Relaxed structures from a DFT study of F on O's site in SiO2 (P3221)

They can include metastable forms and reference structures, such as a clean host or a free molecule. Learned potentials proposed many of the starting structures, and made any amorphous part.

A periodic cell (FO95Si48, charge +1), relaxed in HSE06:
144
Lattice="-12.4556 4.3147 0 -2.4911 -12.9442 0 7.4733 4.3147 10.9336" pbc="T T T"
Si -6.161 -10.685 0.007
Si -13.648 -6.377 0.008
Si -8.667 -6.384 -0.001
Si -11.1 -2.203 0.049
Si -8.654 2.259 0.005
Si -1.179 -2.043 0.053
O -4.738 -10.41 0.709
O -12.225 -6.097 0.712
O -7.254 -6.105 0.714
O -2.301 -6.08 0.707
O -9.738 -1.793 0.732
O -4.747 -1.797 0.702
O -12.212 2.547 0.739
O -7.235 2.512 0.714
O -12.29 -2.46 1.04
O -2.256 -11.168 1.12
O -4.773 -6.854 1.103
O -9.741 -6.845 1.108
O -7.242 -2.506 1.109
O -2.259 -2.502 1.143
O -9.734 1.781 1.108
O -4.738 1.809 1.128
Si -3.679 -10.893 1.824
Si -11.157 -6.576 1.823
Si -6.186 -6.579 1.825
Si -1.25 -6.553 1.822
Si -3.696 -2.251 1.837
Si -11.137 2.058 1.845
Si -6.163 2.057 1.831
Si -8.634 -2.252 1.858
O -11.645 -7.934 2.533
O -6.671 -7.938 2.537
O -1.677 -7.939 2.501
O -9.146 -3.613 2.537
O -4.172 -3.621 2.531
O 0.816 -3.642 2.501
O -6.641 0.688 2.534
O -1.685 0.683 2.514
O -3.535 -9.746 2.949
O -11.011 -5.41 2.93
O -6.04 -5.422 2.937
O -1.055 -5.418 2.935
O -8.528 -1.081 2.948
O -3.569 -1.095 2.951
O 1.466 -1.13 2.981
O -6.045 3.207 2.957
Si -2.599 -8.636 3.637
Si -5.109 -4.317 3.644
Si -0.114 -4.313 3.64
Si -2.614 0.002 3.642
Si -7.6 -8.631 3.656
Si -10.082 -4.317 3.657
Si -7.576 0.015 3.659
Si -10.068 4.317 3.665
O -3.531 -7.525 4.337
O -11.023 -3.207 4.342
O -6.057 -3.218 4.342
O -1.052 -3.202 4.324
O -3.542 1.115 4.346
O -8.54 -7.53 4.366
O -8.504 1.126 4.363
O 1.43 1.095 4.357
O -1.642 -9.312 4.743
O -9.156 -5.01 4.779
O -4.176 -5.009 4.764
O 0.816 -5.007 4.756
O -6.656 -0.694 4.775
O -1.679 -0.689 4.759
O -9.118 3.648 4.785
O -4.176 3.63 4.784
Si -8.665 -6.374 5.478
Si -3.667 -6.37 5.454
Si 1.302 -6.37 5.466
Si -6.177 -2.068 5.466
Si -1.186 -2.056 5.452
Si -8.653 2.275 5.484
Si -3.669 2.263 5.465
Si 1.32 2.268 5.458
O 2.756 2.513 6.145
O -7.233 -6.116 6.177
O -2.249 -6.101 6.161
O -9.728 -1.795 6.165
O -4.747 -1.817 6.16
O 0.239 -1.799 6.154
O -7.231 2.532 6.213
O -2.252 2.53 6.18
O -4.732 -6.848 6.577
O 0.237 -6.836 6.582
O -7.24 -2.528 6.588
O -2.249 -2.534 6.567
O 2.731 -2.507 6.591
O -4.729 1.786 6.593
O 0.256 1.836 6.591
O -7.211 6.107 6.628
Si -1.188 -6.569 7.283
Si -6.142 -6.542 7.273
Si -8.667 -2.264 7.286
Si -3.673 -2.275 7.268
Si 1.297 -2.254 7.281
Si -6.159 2.004 7.283
Si -1.172 2.072 7.286
Si 3.793 2.057 7.289
O -1.687 -7.933 7.982
O 3.298 -7.944 7.985
O -4.15 -3.628 7.997
O 0.819 -3.618 7.989
O -6.642 0.659 8.003
O -1.644 0.694 7.98
O 3.309 0.694 7.996
O -4.146 5.021 8.007
O -6.019 -5.42 8.414
O -1.056 -5.417 8.402
O 3.919 -5.428 8.409
O -3.537 -1.101 8.373
O 1.41 -1.087 8.39
O -1.071 3.214 8.425
O 3.905 3.215 8.405
O -5.986 3.144 8.455
Si -5.167 4.365 9.014
Si 2.372 -8.64 9.104
Si -5.083 -4.308 9.121
Si -0.111 -4.319 9.104
Si -7.6 -0.017 9.119
Si -2.573 -0.03 9.069
Si 2.351 0.007 9.1
Si -0.117 4.323 9.109
O -6.029 -3.21 9.817
O -1.05 -3.216 9.812
O 3.932 -3.206 9.803
O -3.526 1.104 9.773
O 1.421 1.116 9.806
O -1.067 5.416 9.818
O 1.457 -7.552 9.851
O -5.98 5.332 9.946
O -4.157 -5.004 10.241
O 0.827 -5.019 10.213
O -6.667 -0.696 10.244
O -1.686 -0.698 10.228
O 3.279 -0.695 10.218
F -4.081 3.58 10.161
O 0.818 3.636 10.228
O 5.826 3.566 10.174
Si 3.756 -2.059 10.921
Si 1.306 2.269 10.925

A periodic cell (FO95Si48, charge -1), relaxed in HSE06:
144
Lattice="-12.4556 4.3147 0 -2.4911 -12.9442 0 7.4733 4.3147 10.9336" pbc="T T T"
Si -6.163 -10.696 0.009
Si -11.148 -2.028 0.029
Si -6.17 -2.03 0.023
Si -8.689 2.222 0.005
Si -3.611 -6.322 0.09
O -12.227 -6.121 0.638
O -4.746 -10.447 0.729
O -7.25 -6.114 0.719
O -9.725 -1.764 0.741
O -4.752 -1.752 0.722
O -12.211 2.498 0.689
O -7.26 2.512 0.693
O -2.251 -6.017 0.891
O -2.25 -11.13 1.121
O -9.746 -6.875 1.064
O -4.746 -6.828 1.126
O -12.231 -2.497 1.11
O -7.237 -2.475 1.145
O -2.273 -2.47 1.078
O -9.742 1.718 1.109
O -4.756 1.81 1.115
Si -3.666 -10.883 1.844
Si -11.169 -6.587 1.767
Si -6.169 -6.568 1.825
Si -3.677 -2.236 1.819
Si -11.18 1.956 1.828
Si -6.187 2.061 1.804
Si -8.662 -2.232 1.857
Si -1.118 -6.502 1.965
O -11.675 -7.938 2.481
O -6.65 -7.933 2.535
O -1.628 -7.938 2.543
O 0.741 -3.722 2.459
O -9.127 -3.615 2.534
O -4.184 -3.591 2.53
O -6.661 0.69 2.494
O -1.634 0.699 2.567
O -3.535 -9.709 2.938
O -11.014 -5.42 2.864
O -6.048 -5.4 2.93
O 1.442 -1.152 2.9
O -3.535 -1.085 2.934
O -6.054 3.221 2.915
O -8.527 -1.085 2.987
O -0.856 -5.478 3.146
Si -7.582 -8.653 3.636
Si -2.57 -8.623 3.644
Si -10.104 -4.319 3.615
Si -5.111 -4.301 3.644
Si -10.098 4.279 3.599
Si -2.539 -0.059 3.669
Si -7.552 0.014 3.656
Si 0.25 -4.389 3.935
O -11.049 -3.235 4.303
O 1.419 1.064 4.32
O -8.507 -7.566 4.375
O -3.5 -7.519 4.357
O -6.06 -3.23 4.38
O -3.456 1.015 4.447
O -8.403 1.132 4.418
O -0.96 -3.451 4.611
O -9.189 -5.053 4.725
O -4.183 -5.01 4.749
F 1.452 -3.5 4.725
O -1.587 -0.852 4.685
O -6.557 -0.683 4.711
O -4.145 3.549 4.707
O -9.129 3.63 4.713
O -1.671 -9.359 4.764
Si 1.164 -6.231 5.253
Si 1.292 2.209 5.448
Si -8.691 -6.389 5.46
Si -3.704 -6.368 5.463
Si -1.133 -2.157 5.533
Si -6.203 -2.052 5.475
Si -3.655 2.228 5.483
Si -8.631 2.31 5.488
O -9.869 -1.686 6.078
O -7.288 -6.081 6.186
O -4.807 -1.836 6.242
O 2.707 2.458 6.172
O -7.199 2.624 6.177
O -2.254 2.557 6.203
O -2.36 -6.064 6.273
O 0.202 -1.71 6.333
O 0.156 -6.772 6.443
O -4.819 -6.878 6.511
O -7.368 -2.42 6.521
O -2.282 -2.482 6.63
O 0.219 1.745 6.559
O -4.74 1.802 6.595
O -7.26 6.078 6.576
O 2.808 -2.371 6.682
Si -8.809 -2.135 7.201
Si -6.203 -6.584 7.266
Si -1.192 -6.545 7.266
Si -3.698 -2.252 7.333
Si 1.345 -2.221 7.341
Si 3.783 2.042 7.295
Si -6.169 2.079 7.288
Si -1.179 2.051 7.293
O 3.219 -7.823 7.947
O -6.691 0.705 7.945
O -1.629 -7.922 7.994
O 0.901 -3.629 8
O -1.694 0.702 8
O 3.314 0.699 8.048
O -4.199 4.998 7.97
O -4.152 -3.618 8.059
O 3.816 -5.299 8.34
O -6.023 -5.44 8.383
O -0.997 -5.415 8.403
O -3.585 -1.076 8.436
O -1 3.206 8.399
O 3.932 3.231 8.373
O 1.469 -1.126 8.53
O -6.022 3.179 8.456
Si 2.378 -8.604 9.075
Si -5.113 -4.342 9.127
Si -0.056 -4.314 9.098
Si -7.621 0.029 9.078
Si -2.618 0.011 9.127
Si -5.093 4.31 9.123
Si -0.083 4.328 9.098
Si 2.405 0.002 9.186
O -6.089 -3.271 9.822
O -1.004 -3.21 9.793
O -6.046 5.406 9.811
O -1.048 5.417 9.787
O 1.43 -7.557 9.85
O 4.034 -3.148 9.89
O -3.522 1.124 9.851
O 1.448 1.106 9.867
O -6.688 -0.754 10.134
O 5.851 3.625 10.143
O 0.858 -5.01 10.232
O -1.668 -0.702 10.22
O -4.122 3.648 10.223
O 0.834 3.642 10.232
O -4.204 -5.038 10.257
O 3.369 -0.645 10.308
Si -6.192 -2.077 10.898
Si -1.181 -2.069 10.915
Si 6.297 2.269 10.909

A periodic cell (FO95Si48, charge +1), relaxed in DD-r2SCAN (41.7% exact exchange):
144
Lattice="-12.2604 4.2471 0 -2.4521 -12.7414 0 7.3562 4.2471 10.7833" pbc="T T T"
Si -6.052 -10.492 0.007
Si -8.517 -6.258 0.001
Si -13.419 -6.249 0.012
Si -10.913 -2.147 0.044
Si -8.504 2.25 0.008
Si -1.146 -1.985 0.055
O -4.615 -10.247 0.66
O -11.984 -5.994 0.668
O -7.089 -6.008 0.666
O -2.209 -5.982 0.652
O -9.537 -1.76 0.683
O -4.623 -1.765 0.654
O -11.969 2.509 0.692
O -7.07 2.478 0.667
O -2.171 -10.988 1.148
O -9.538 -6.736 1.135
O -4.644 -6.742 1.131
O -7.079 -2.47 1.132
O -12.044 -2.433 1.078
O -9.529 1.756 1.137
O -2.175 -2.462 1.17
O -4.614 1.777 1.151
Si -3.609 -10.744 1.8
Si -10.968 -6.495 1.802
Si -6.073 -6.497 1.802
Si -1.217 -6.474 1.797
Si -8.486 -2.24 1.832
Si -3.624 -2.237 1.812
Si -10.948 2.006 1.824
Si -6.051 2.003 1.807
O -1.685 -7.854 2.432
O -11.48 0.623 2.428
O -1.679 0.629 2.441
O -11.487 -7.853 2.458
O -6.584 -7.856 2.467
O -9.029 -3.598 2.463
O -4.129 -3.606 2.458
O -6.56 0.637 2.462
O -3.513 -9.633 2.95
O -10.863 -5.37 2.937
O -5.973 -5.376 2.939
O -1.068 -5.37 2.933
O -8.417 -1.106 2.947
O -3.54 -1.116 2.949
O 1.414 -1.15 2.982
O -5.972 3.117 2.955
Si -7.505 -8.495 3.608
Si -2.592 -8.499 3.591
Si -9.948 -4.25 3.61
Si -5.055 -4.247 3.595
Si -0.139 -4.244 3.589
Si -7.484 0.016 3.609
Si -2.599 0.003 3.591
Si -9.937 4.251 3.616
O -3.508 -7.366 4.246
O -10.873 -3.118 4.25
O -5.987 -3.123 4.245
O -1.059 -3.11 4.228
O -3.509 1.141 4.246
O -8.431 -7.371 4.269
O -8.399 1.147 4.264
O 1.385 1.121 4.263
O -1.643 -9.122 4.717
O -4.132 -4.885 4.738
O 0.783 -4.886 4.725
O -6.572 -0.636 4.75
O -1.676 -0.636 4.731
O -9.027 -4.888 4.752
O -8.996 3.633 4.755
O -4.132 3.616 4.759
Si -8.514 -6.251 5.405
Si -3.596 -6.243 5.382
Si 1.296 -6.245 5.393
Si -6.066 -2.009 5.392
Si -1.153 -2 5.378
Si -8.505 2.262 5.408
Si -3.597 2.25 5.39
Si 1.313 2.259 5.385
O -2.162 -6 6.037
O -9.526 -1.761 6.045
O -4.624 -1.785 6.039
O 0.283 -1.766 6.033
O 2.759 2.483 6.026
O -7.072 -6.024 6.061
O -7.069 2.49 6.087
O -2.167 2.494 6.057
O -4.606 -6.733 6.532
O 0.282 -6.727 6.532
O -7.078 -2.489 6.535
O -2.166 -2.496 6.515
O 2.735 -2.469 6.539
O -4.606 1.751 6.538
O 0.302 1.807 6.542
O -7.054 6.009 6.572
Si -6.03 -6.462 7.182
Si -1.156 -6.485 7.184
Si -8.517 -2.25 7.186
Si -3.601 -2.263 7.169
Si 1.29 -2.241 7.182
Si -6.047 1.949 7.181
Si -1.139 2.019 7.188
Si 3.746 2.004 7.189
O 3.224 -7.861 7.836
O -1.684 -7.847 7.836
O 0.783 -3.604 7.841
O -1.639 0.642 7.835
O 3.233 0.641 7.845
O -4.11 -3.614 7.85
O -6.56 0.608 7.858
O -4.09 4.899 7.87
O -5.955 -5.372 8.341
O -1.067 -5.37 8.327
O 3.834 -5.385 8.335
O -3.505 -1.126 8.298
O 1.362 -1.111 8.315
O -1.08 3.127 8.346
O 3.823 3.122 8.33
O -5.915 3.059 8.367
Si -2.559 -0.029 8.946
Si -5.109 4.289 8.89
Si 2.308 -8.501 8.979
Si -5.031 -4.238 8.998
Si -0.138 -4.248 8.981
Si -7.507 -0.016 8.996
Si 2.288 0.008 8.974
Si -0.141 4.258 8.985
O -5.958 -3.114 9.649
O -1.061 -3.12 9.639
O 3.842 -3.116 9.631
O -3.496 1.126 9.602
O 1.375 1.14 9.633
O 1.404 -7.385 9.67
O -1.077 5.372 9.65
O -5.913 5.293 9.769
O -4.114 -4.881 10.14
O 0.788 -4.892 10.117
O -6.583 -0.638 10.143
O -1.681 -0.641 10.129
O 3.208 -0.639 10.114
F -4.051 3.554 10.061
O 0.784 3.622 10.125
O 5.71 3.563 10.081
Si 3.713 -2.002 10.771
Si 1.299 2.258 10.775

A periodic cell (FO95Si48, charge -1), relaxed in DD-r2SCAN (41.7% exact exchange):
144
Lattice="-12.2604 4.2471 0 -2.4521 -12.7414 0 7.3562 4.2471 10.7833" pbc="T T T"
Si -10.96 -1.972 0.029
Si -6.063 -1.983 0.012
Si -8.534 2.218 0.005
Si -3.537 -6.192 0.086
O -11.985 -6.02 0.598
O -11.971 2.441 0.646
O -7.089 2.481 0.637
O -4.612 -10.264 0.666
O -7.087 -6.009 0.666
O -9.519 -1.732 0.679
O -4.629 -1.734 0.657
O -2.158 -5.914 0.833
O -2.163 -10.956 1.144
O -9.543 -6.773 1.081
O -11.978 -2.46 1.148
O -2.189 -2.436 1.105
O -9.531 1.711 1.141
O -4.622 1.797 1.13
O -4.621 -6.71 1.151
O -7.074 -2.443 1.161
Si -10.975 -6.51 1.743
Si -3.594 -10.727 1.812
Si -6.06 -6.482 1.797
Si -8.511 -2.214 1.823
Si -3.611 -2.229 1.787
Si -10.984 1.911 1.81
Si -6.066 2.009 1.77
Si -1.083 -6.407 1.942
O -11.51 -7.858 2.408
O 0.751 -3.699 2.418
O -6.563 0.633 2.403
O -6.57 -7.849 2.452
O -1.624 -7.829 2.487
O -9.01 -3.588 2.462
O -4.144 -3.581 2.455
O -1.646 0.655 2.48
O -3.5 -9.589 2.93
O -10.852 -5.386 2.869
O -5.986 -5.355 2.93
O 1.38 -1.152 2.896
O -3.519 -1.108 2.921
O -5.978 3.124 2.913
O -8.412 -1.096 2.968
O -0.87 -5.397 3.129
Si -7.492 -8.512 3.58
Si -2.563 -8.475 3.598
Si -9.963 -4.254 3.568
Si -5.066 -4.229 3.593
Si -7.455 0.027 3.588
Si -2.545 -0.046 3.606
Si -9.974 4.226 3.55
Si 0.236 -4.313 3.891
O -10.907 -3.166 4.217
O 1.368 1.111 4.216
O -8.41 -7.401 4.26
O -3.492 -7.354 4.256
O -5.997 -3.122 4.269
O -3.453 1.057 4.322
O -8.288 1.185 4.278
O -0.95 -3.341 4.519
O -1.677 -9.155 4.747
O -9.045 -4.921 4.699
O -4.157 -4.882 4.732
F 1.428 -3.417 4.668
O -1.608 -0.777 4.663
O -6.487 -0.612 4.685
O -9.025 3.631 4.695
O -4.104 3.559 4.689
Si 1.158 -6.125 5.191
Si -8.534 -6.265 5.379
Si -3.633 -6.237 5.389
Si -6.091 -1.984 5.392
Si -3.592 2.225 5.402
Si 1.283 2.211 5.376
Si -8.488 2.302 5.399
Si -1.105 -2.078 5.463
O -9.66 -1.661 5.954
O 2.714 2.433 6.047
O -7.11 -6.003 6.052
O -2.254 -5.963 6.122
O -4.674 -1.794 6.1
O -2.17 2.508 6.068
O -7.049 2.586 6.056
O 0.243 -1.636 6.216
O 0.216 -6.671 6.413
O -4.674 -6.763 6.488
O -7.197 -2.377 6.474
O 0.266 1.723 6.514
O -4.624 1.78 6.539
O -7.094 5.991 6.519
O -2.194 -2.439 6.59
O 2.802 -2.354 6.603
Si -8.652 -2.122 7.101
Si -6.087 -6.508 7.172
Si -1.161 -6.466 7.167
Si -3.631 -2.237 7.228
Si 1.337 -2.205 7.226
Si -6.065 2.029 7.185
Si -1.153 1.994 7.191
Si 3.74 1.993 7.191
O -1.645 -7.838 7.842
O 3.161 -7.745 7.798
O 0.843 -3.61 7.821
O -1.699 0.647 7.848
O -6.608 0.658 7.798
O -4.151 4.871 7.825
O -4.126 -3.605 7.892
O 3.241 0.648 7.892
O -5.969 -5.397 8.315
O -1.016 -5.371 8.33
O 3.73 -5.252 8.26
O -1.028 3.116 8.322
O 3.851 3.143 8.298
O 1.446 -1.165 8.449
O -3.565 -1.101 8.359
O -5.96 3.095 8.373
Si 2.322 -8.467 8.95
Si -5.065 -4.274 8.998
Si -0.086 -4.241 8.959
Si -7.527 0.034 8.954
Si -2.612 0.011 8.999
Si -5.044 4.243 8.997
Si -0.121 4.258 8.972
Si 2.348 0 9.054
O -1.012 -3.113 9.61
O -5.98 5.366 9.632
O -1.065 5.369 9.625
O 1.389 -7.386 9.669
O -6.015 -3.174 9.651
O 3.943 -3.051 9.713
O -3.502 1.148 9.675
O 1.393 1.121 9.681
O -6.603 -0.693 10.039
O 5.741 3.614 10.049
O -4.153 -4.913 10.143
O 0.832 -4.875 10.11
O -1.67 -0.646 10.115
O -4.091 3.633 10.124
O 0.794 3.621 10.119
O 3.301 -0.582 10.201
Si 1.313 -6.242 10.78
Si -6.078 -2.017 10.751
Si -1.148 -2.011 10.759
Si 6.212 2.254 10.761

A periodic cell (FO95Si48, charge +1), relaxed in r2SCAN:
144
Lattice="-12.2978 4.2601 0 -2.4596 -12.7802 0 7.3787 4.2601 10.8319" pbc="T T T"
Si -6.064 -10.514 0.005
Si -13.452 -6.256 0.012
Si -8.534 -6.266 0.003
Si -10.936 -2.147 0.049
Si -8.523 2.265 0.009
Si -1.144 -1.978 0.052
O -4.601 -10.272 0.639
O -11.99 -6.002 0.645
O -7.078 -6.017 0.644
O -2.178 -5.995 0.628
O -4.606 -1.76 0.633
O -7.063 2.496 0.644
O -9.534 -1.751 0.661
O -11.974 2.516 0.66
O -12.045 -2.457 1.123
O -2.147 -11.028 1.178
O -9.535 -6.764 1.167
O -4.623 -6.768 1.163
O -7.069 -2.492 1.161
O -2.151 -2.478 1.2
O -9.527 1.748 1.169
O -4.6 1.77 1.178
Si -3.613 -10.787 1.809
Si -10.994 -6.524 1.809
Si -6.081 -6.526 1.811
Si -1.213 -6.506 1.809
Si -8.503 -2.259 1.84
Si -3.627 -2.253 1.821
Si -10.975 2 1.829
Si -6.062 1.999 1.814
O -11.526 -7.906 2.444
O -1.696 -7.906 2.425
O -9.064 -3.638 2.447
O -4.143 -3.645 2.446
O -11.522 0.598 2.416
O -6.585 0.611 2.449
O -1.684 0.602 2.431
O -6.604 -7.908 2.455
O -3.549 -9.679 2.986
O -10.923 -5.404 2.974
O -6.013 -5.408 2.975
O -1.098 -5.402 2.971
O 1.39 -1.167 3.01
O -8.462 -1.131 2.984
O -3.572 -1.137 2.985
O -6.011 3.11 2.988
Si -7.538 -8.52 3.622
Si -2.616 -8.525 3.61
Si -9.993 -4.262 3.625
Si -5.081 -4.258 3.612
Si -0.154 -4.255 3.607
Si -7.517 0.016 3.625
Si -2.618 0.004 3.608
Si -9.983 4.264 3.628
O -3.545 -7.37 4.245
O -10.929 -3.107 4.245
O -6.026 -3.111 4.24
O -1.085 -3.099 4.226
O -3.542 1.165 4.239
O -8.478 -7.374 4.262
O 1.367 1.144 4.257
O -8.451 1.166 4.258
O -1.658 -9.122 4.765
O -9.06 -4.873 4.794
O -4.148 -4.869 4.783
O 0.78 -4.87 4.77
O -6.594 -0.606 4.795
O -1.687 -0.607 4.779
O -9.034 3.669 4.794
O -4.15 3.656 4.804
Si -8.535 -6.259 5.427
Si -3.602 -6.25 5.408
Si 1.305 -6.252 5.417
Si -6.078 -2.003 5.417
Si -1.152 -1.993 5.405
Si -8.529 2.277 5.429
Si -3.603 2.268 5.413
Si 1.321 2.275 5.41
O -2.142 -6.008 6.044
O -9.529 -1.754 6.049
O -4.611 -1.778 6.046
O 0.31 -1.758 6.041
O 2.792 2.501 6.034
O -7.068 -6.03 6.064
O -7.066 2.508 6.086
O -2.148 2.512 6.062
O -4.594 -6.761 6.586
O 0.31 -6.758 6.585
O -7.073 -2.506 6.586
O -2.146 -2.513 6.57
O 2.769 -2.489 6.59
O -4.594 1.745 6.587
O 0.328 1.796 6.593
O -7.05 6.016 6.621
Si -6.044 -6.49 7.214
Si -1.153 -6.516 7.218
Si -8.538 -2.267 7.218
Si -3.607 -2.281 7.204
Si 1.299 -2.26 7.216
Si -6.062 1.943 7.207
Si -1.138 2.013 7.22
Si 3.763 1.998 7.221
O -1.693 -7.901 7.849
O 3.229 -7.914 7.846
O -1.652 0.615 7.847
O -4.129 -3.656 7.864
O 0.779 -3.645 7.853
O -6.587 0.581 7.868
O 3.24 0.611 7.856
O -4.107 4.884 7.882
O -6.001 -5.406 8.403
O -1.093 -5.407 8.391
O 3.822 -5.421 8.396
O -3.541 -1.15 8.365
O 1.348 -1.137 8.38
O -5.961 3.05 8.422
O -1.103 3.116 8.406
O 3.816 3.109 8.393
Si -5.147 4.304 8.92
Si 2.302 -8.525 9.019
Si -5.061 -4.252 9.04
Si -0.151 -4.261 9.024
Si -7.543 -0.016 9.036
Si -2.58 -0.03 8.99
Si 2.287 0.005 9.016
Si -0.153 4.269 9.026
O -3.531 1.146 9.627
O 1.382 -7.387 9.685
O -6.001 -3.106 9.67
O -1.088 -3.111 9.66
O 3.83 -3.108 9.652
O 1.36 1.16 9.654
O -1.103 5.404 9.672
O -5.97 5.331 9.779
F -4.077 3.596 10.137
O -4.134 -4.87 10.209
O 0.787 -4.875 10.188
O -6.606 -0.61 10.21
O -1.689 -0.613 10.198
O 3.22 -0.611 10.184
O 5.724 3.612 10.154
O 0.782 3.659 10.195
Si 3.737 -1.997 10.82
Si 1.312 2.273 10.823

A periodic cell (FO95Si48, charge -1), relaxed in r2SCAN:
144
Lattice="-12.2978 4.2601 0 -2.4596 -12.7802 0 7.3787 4.2601 10.8319" pbc="T T T"
Si -10.987 -1.971 0.03
Si -6.076 -1.984 0.008
Si -8.553 2.238 0.009
Si -3.543 -6.202 0.08
O -4.594 -10.278 0.638
O -11.994 -6.029 0.585
O -7.081 -6.013 0.645
O -4.614 -1.739 0.632
O -11.978 2.456 0.629
O -7.08 2.5 0.618
O -9.519 -1.729 0.656
O -2.133 -5.927 0.801
O -9.543 -6.808 1.108
O -2.164 -2.455 1.141
O -2.142 -11.001 1.175
O -4.608 -6.739 1.178
O -11.983 -2.488 1.177
O -7.067 -2.467 1.188
O -9.53 1.716 1.177
O -4.602 1.8 1.156
Si -3.602 -10.769 1.818
Si -10.999 -6.545 1.753
Si -6.072 -6.511 1.804
Si -3.618 -2.25 1.795
Si -8.529 -2.231 1.83
Si -11.01 1.91 1.824
Si -6.073 2.005 1.777
Si -1.082 -6.44 1.946
O -11.546 -7.916 2.397
O -6.594 -7.901 2.439
O -4.158 -3.626 2.444
O -11.545 0.525 2.416
O -6.575 0.603 2.388
O -1.642 -7.88 2.472
O -9.042 -3.625 2.453
O -1.666 0.629 2.46
O -10.899 -5.43 2.912
O 1.356 -1.166 2.935
O -3.538 -9.638 2.968
O -6.028 -5.39 2.967
O -8.455 -1.112 2.997
O -3.562 -1.131 2.955
O -6.014 3.113 2.952
O -0.903 -5.426 3.156
Si -7.526 -8.535 3.597
Si -2.589 -8.5 3.614
Si -10.001 -4.271 3.587
Si -5.094 -4.243 3.61
Si -7.485 0.031 3.598
Si -2.576 -0.043 3.618
Si -10.017 4.243 3.57
Si 0.224 -4.332 3.911
O -10.969 -3.172 4.22
O 1.351 1.141 4.213
O -8.462 -7.402 4.253
O -3.533 -7.358 4.251
O -6.037 -3.109 4.259
O -3.499 1.088 4.307
O -8.325 1.221 4.258
O -0.972 -3.33 4.518
O -9.067 -4.902 4.747
F 1.438 -3.434 4.698
O -1.63 -0.743 4.71
O -6.514 -0.581 4.731
O -4.12 3.609 4.74
O -9.061 3.676 4.744
O -1.691 -9.148 4.794
O -4.18 -4.868 4.783
Si 1.161 -6.141 5.221
Si -8.549 -6.273 5.405
Si -3.639 -6.246 5.416
Si -6.102 -1.978 5.414
Si -3.6 2.245 5.424
Si 1.293 2.235 5.401
Si -8.506 2.321 5.42
Si -1.105 -2.066 5.489
O -9.663 -1.661 5.957
O 2.752 2.459 6.05
O -7.097 -6.019 6.055
O -2.228 -5.969 6.119
O -4.657 -1.787 6.098
O -2.148 2.518 6.068
O -7.046 2.605 6.067
O 0.266 -1.61 6.225
O 0.249 -6.709 6.478
O -7.188 -2.399 6.527
O -4.653 -6.793 6.552
O -2.173 -2.455 6.649
O 2.833 -2.379 6.644
O 0.298 1.724 6.57
O -4.612 1.777 6.592
O -7.085 6.003 6.573
Si -8.67 -2.144 7.132
Si -6.097 -6.542 7.21
Si -1.161 -6.498 7.203
Si -6.078 2.025 7.221
Si -1.151 1.988 7.223
Si 3.758 1.991 7.223
Si -3.638 -2.254 7.26
Si 1.345 -2.222 7.252
O 3.17 -7.804 7.809
O 0.83 -3.648 7.82
O -6.63 0.632 7.814
O -4.167 4.854 7.843
O -1.665 -7.891 7.855
O -4.149 -3.645 7.9
O -1.708 0.616 7.859
O 3.245 0.62 7.899
O 3.724 -5.292 8.319
O -6.014 -5.433 8.381
O -1.048 -5.406 8.394
O -3.602 -1.123 8.42
O -6.001 3.086 8.437
O -1.062 3.105 8.385
O 3.84 3.133 8.363
O 1.437 -1.196 8.508
Si 2.318 -8.494 8.993
Si -5.094 -4.287 9.039
Si -0.102 -4.251 8.994
Si -7.561 0.032 8.995
Si -2.633 0.01 9.038
Si -5.073 4.255 9.042
Si -0.141 4.268 9.015
Si 2.344 -0.003 9.09
O -1.038 -3.101 9.627
O 1.372 -7.386 9.685
O -6.055 -3.163 9.674
O 3.924 -3.044 9.727
O 1.372 1.137 9.696
O -3.536 1.172 9.69
O -6.022 5.4 9.656
O -1.094 5.4 9.654
O -6.625 -0.662 10.115
O 5.754 3.653 10.122
O -4.167 -4.898 10.21
O 0.832 -4.855 10.17
O -1.683 -0.618 10.186
O -4.112 3.672 10.198
O 0.79 3.655 10.185
O 3.309 -0.555 10.265
Si 1.327 -6.243 10.823
Si -6.089 -2.012 10.805
Si -1.146 -2.005 10.807
Si 6.238 2.27 10.814
